Relaxed structures: C2/m TaSb2(10-1) on P63/mmc Ru(0001)

3 cells of TaSb2(10-1) on 16 of Ru(0001), with [101] along [1-100]; the film is strained by −0.2% and −2.0% in the plane and +0.7% along its normal. The learned potential PET-MAD placed the film on the substrate, for up to three pairs of terminations. DFT then relaxed up to 6 Å on each side of the interface, with the rest of the substrate held and the rest of the film rigid, and the same atoms of each slab alone.

The interface (96 Ru, 36 Sb and 18 Ta atoms), relaxed in r2SCAN+rVV10:
150
Lattice="0 9.3502 0 -10.7966 0 0 0 0 38.4" pbc="T T F"
Ru -8.097 1.557 7.472
Ru -5.398 1.557 7.472
Ru -2.698 1.557 7.472
Ru 0.001 1.557 7.472
Ru -9.446 3.895 7.472
Ru -6.747 3.895 7.472
Ru -4.048 3.895 7.472
Ru -1.349 3.895 7.472
Ru -8.097 6.232 7.472
Ru -5.398 6.232 7.472
Ru -2.698 6.232 7.472
Ru 0.001 6.232 7.472
Ru -9.446 8.57 7.472
Ru -6.747 8.57 7.472
Ru -4.048 8.57 7.472
Ru -1.349 8.57 7.472
Ru -9.447 0.779 9.524
Ru -6.748 0.779 9.524
Ru -4.049 0.779 9.524
Ru -1.349 0.779 9.524
Ru -8.097 3.117 9.524
Ru -5.398 3.117 9.524
Ru -2.699 3.117 9.524
Ru 0 3.117 9.524
Ru -9.447 5.455 9.524
Ru -6.748 5.455 9.524
Ru -4.049 5.455 9.524
Ru -1.349 5.455 9.524
Ru -8.097 7.792 9.524
Ru -5.398 7.792 9.524
Ru -2.699 7.792 9.524
Ru 0 7.792 9.524
Ru -8.098 1.557 11.676
Ru -5.399 1.557 11.676
Ru -2.7 1.557 11.676
Ru -0.001 1.557 11.676
Ru -9.448 3.895 11.676
Ru -6.749 3.895 11.676
Ru -4.049 3.895 11.676
Ru -1.35 3.895 11.676
Ru -8.098 6.232 11.676
Ru -5.399 6.232 11.676
Ru -2.7 6.232 11.676
Ru -0.001 6.232 11.676
Ru -9.448 8.57 11.676
Ru -6.749 8.57 11.676
Ru -4.049 8.57 11.676
Ru -1.35 8.57 11.676
Ru -9.452 0.79 13.825
Ru -6.744 0.79 13.825
Ru -4.046 0.795 13.833
Ru -1.354 0.795 13.833
Ru -8.098 3.128 13.802
Ru -5.393 3.12 13.822
Ru -2.7 3.12 13.83
Ru -0.006 3.12 13.822
Ru -9.453 5.458 13.82
Ru -6.743 5.457 13.819
Ru -4.042 5.459 13.835
Ru -1.358 5.459 13.835
Ru -8.098 7.792 13.81
Ru -5.39 7.803 13.814
Ru -2.7 7.793 13.813
Ru -0.01 7.803 13.814
Ru -8.098 1.554 15.943
Ru -9.448 3.868 15.941
Ru -6.748 3.869 15.941
Ru -10.796 6.219 15.937
Ru -8.098 6.204 15.933
Ru -5.401 6.219 15.936
Ru -9.437 8.553 15.918
Ru -6.76 8.553 15.918
Ru -4.034 8.601 15.925
Ru -1.365 8.601 15.925
Ru -5.392 1.556 15.964
Ru -2.7 1.562 15.975
Ru -0.007 1.555 15.965
Ru -4.055 3.891 15.959
Ru -1.345 3.891 15.959
Ru -2.7 6.239 15.979
Ru -5.368 7.829 17.929
Ru -0.032 7.829 17.93
Ru -9.387 0.725 17.981
Ru -6.809 0.725 17.98
Ru -10.775 3.124 18.031
Ru -8.098 3.121 17.986
Ru -5.421 3.124 18.031
Ru -2.7 3.129 18.014
Ru -9.45 5.413 17.977
Ru -6.745 5.413 17.977
Ru -4.086 5.404 18.028
Ru -1.313 5.404 18.028
Ru -8.098 7.802 18.008
Ru -2.7 7.891 18.026
Ru -4.09 0.736 18.109
Ru -1.31 0.736 18.109
Sb -2.699 6.41 20.103
Sb -9.854 6.9 20.113
Sb -6.34 6.901 20.113
Sb -2.699 1.644 20.255
Sb -10.091 1.686 20.308
Sb -6.104 1.685 20.307
Ta -4.399 8.825 21.031
Ta -0.999 8.825 21.031
Ta -8.098 8.974 20.998
Ta -4.554 5.908 22.016
Ta -0.845 5.908 22.016
Ta -8.097 5.951 22.009
Sb -9.865 3.744 22.335
Sb -6.33 3.744 22.334
Sb -2.699 3.748 22.332
Sb -9.888 7.824 23.148
Sb -6.307 7.824 23.148
Sb -2.699 7.73 23.162
Sb -8.097 1.015 23.742
Sb -4.485 0.991 23.751
Sb -0.912 0.991 23.751
Sb -8.097 4.919 24.591
Sb -4.5 4.906 24.596
Sb -0.897 4.906 24.596
Ta -9.896 2.8 25.105
Ta -6.298 2.8 25.105
Ta -2.699 2.803 25.115
Ta -9.896 9.172 25.751
Ta -6.297 9.172 25.751
Ta -2.698 9.172 25.751
Sb -8.095 7.08 26.351
Sb -4.496 7.08 26.351
Sb -0.897 7.08 26.351
Sb -8.097 1.608 27.088
Sb -4.498 1.608 27.088
Sb -0.899 1.608 27.088
Sb -9.897 4.262 27.646
Sb -6.298 4.262 27.646
Sb -2.699 4.262 27.646
Sb -9.892 8.257 28.677
Sb -6.293 8.257 28.677
Sb -2.694 8.257 28.677
Ta -8.097 6.007 28.978
Ta -4.498 6.007 28.978
Ta -0.899 6.007 28.978
Ta -8.099 3.065 29.54
Ta -4.5 3.065 29.54
Ta -0.901 3.065 29.54
Sb -9.893 1.095 30.507
Sb -6.295 1.095 30.507
Sb -2.696 1.095 30.507
Sb -9.897 4.921 30.999
Sb -6.298 4.921 30.999
Sb -2.699 4.921 30.999

The strained slab of C2/m TaSb2(10-1) alone (36 Sb and 18 Ta atoms), relaxed in r2SCAN+rVV10:
54
Lattice="0 9.3502 0 -10.7966 0 0 0 0 25.6" pbc="T T F"
Sb -9.902 6.994 7.278
Sb -6.303 6.995 7.278
Sb -2.704 6.995 7.278
Sb -9.902 1.449 7.705
Sb -6.303 1.448 7.705
Sb -2.704 1.448 7.705
Ta -8.103 8.797 8.676
Ta -4.503 8.797 8.676
Ta -0.904 8.797 8.676
Ta -8.101 5.883 9.21
Ta -4.503 5.883 9.21
Ta -0.905 5.883 9.21
Sb -9.901 3.625 9.588
Sb -6.302 3.624 9.588
Sb -2.703 3.624 9.588
Sb -9.901 7.647 10.579
Sb -6.302 7.647 10.579
Sb -2.703 7.647 10.579
Sb -8.099 0.935 11.161
Sb -4.5 0.935 11.161
Sb -0.901 0.935 11.161
Sb -8.099 4.874 11.878
Sb -4.5 4.874 11.878
Sb -0.902 4.874 11.878
Ta -9.898 2.766 12.44
Ta -6.299 2.766 12.44
Ta -2.7 2.766 12.44
Ta -9.897 9.103 13.117
Ta -6.298 9.103 13.117
Ta -2.7 9.103 13.117
Sb -8.097 7.01 13.716
Sb -4.498 7.01 13.716
Sb -0.899 7.01 13.716
Sb -8.098 1.538 14.453
Sb -4.5 1.538 14.453
Sb -0.901 1.538 14.453
Sb -9.898 4.192 15.012
Sb -6.299 4.192 15.012
Sb -2.7 4.192 15.012
Sb -9.893 8.187 16.043
Sb -6.294 8.187 16.043
Sb -2.695 8.187 16.043
Ta -8.098 5.937 16.344
Ta -4.499 5.937 16.344
Ta -0.9 5.937 16.344
Ta -8.1 2.996 16.906
Ta -4.501 2.996 16.906
Ta -0.902 2.996 16.906
Sb -9.895 1.025 17.873
Sb -6.296 1.025 17.873
Sb -2.697 1.025 17.873
Sb -9.898 4.851 18.364
Sb -6.299 4.851 18.364
Sb -2.7 4.851 18.364
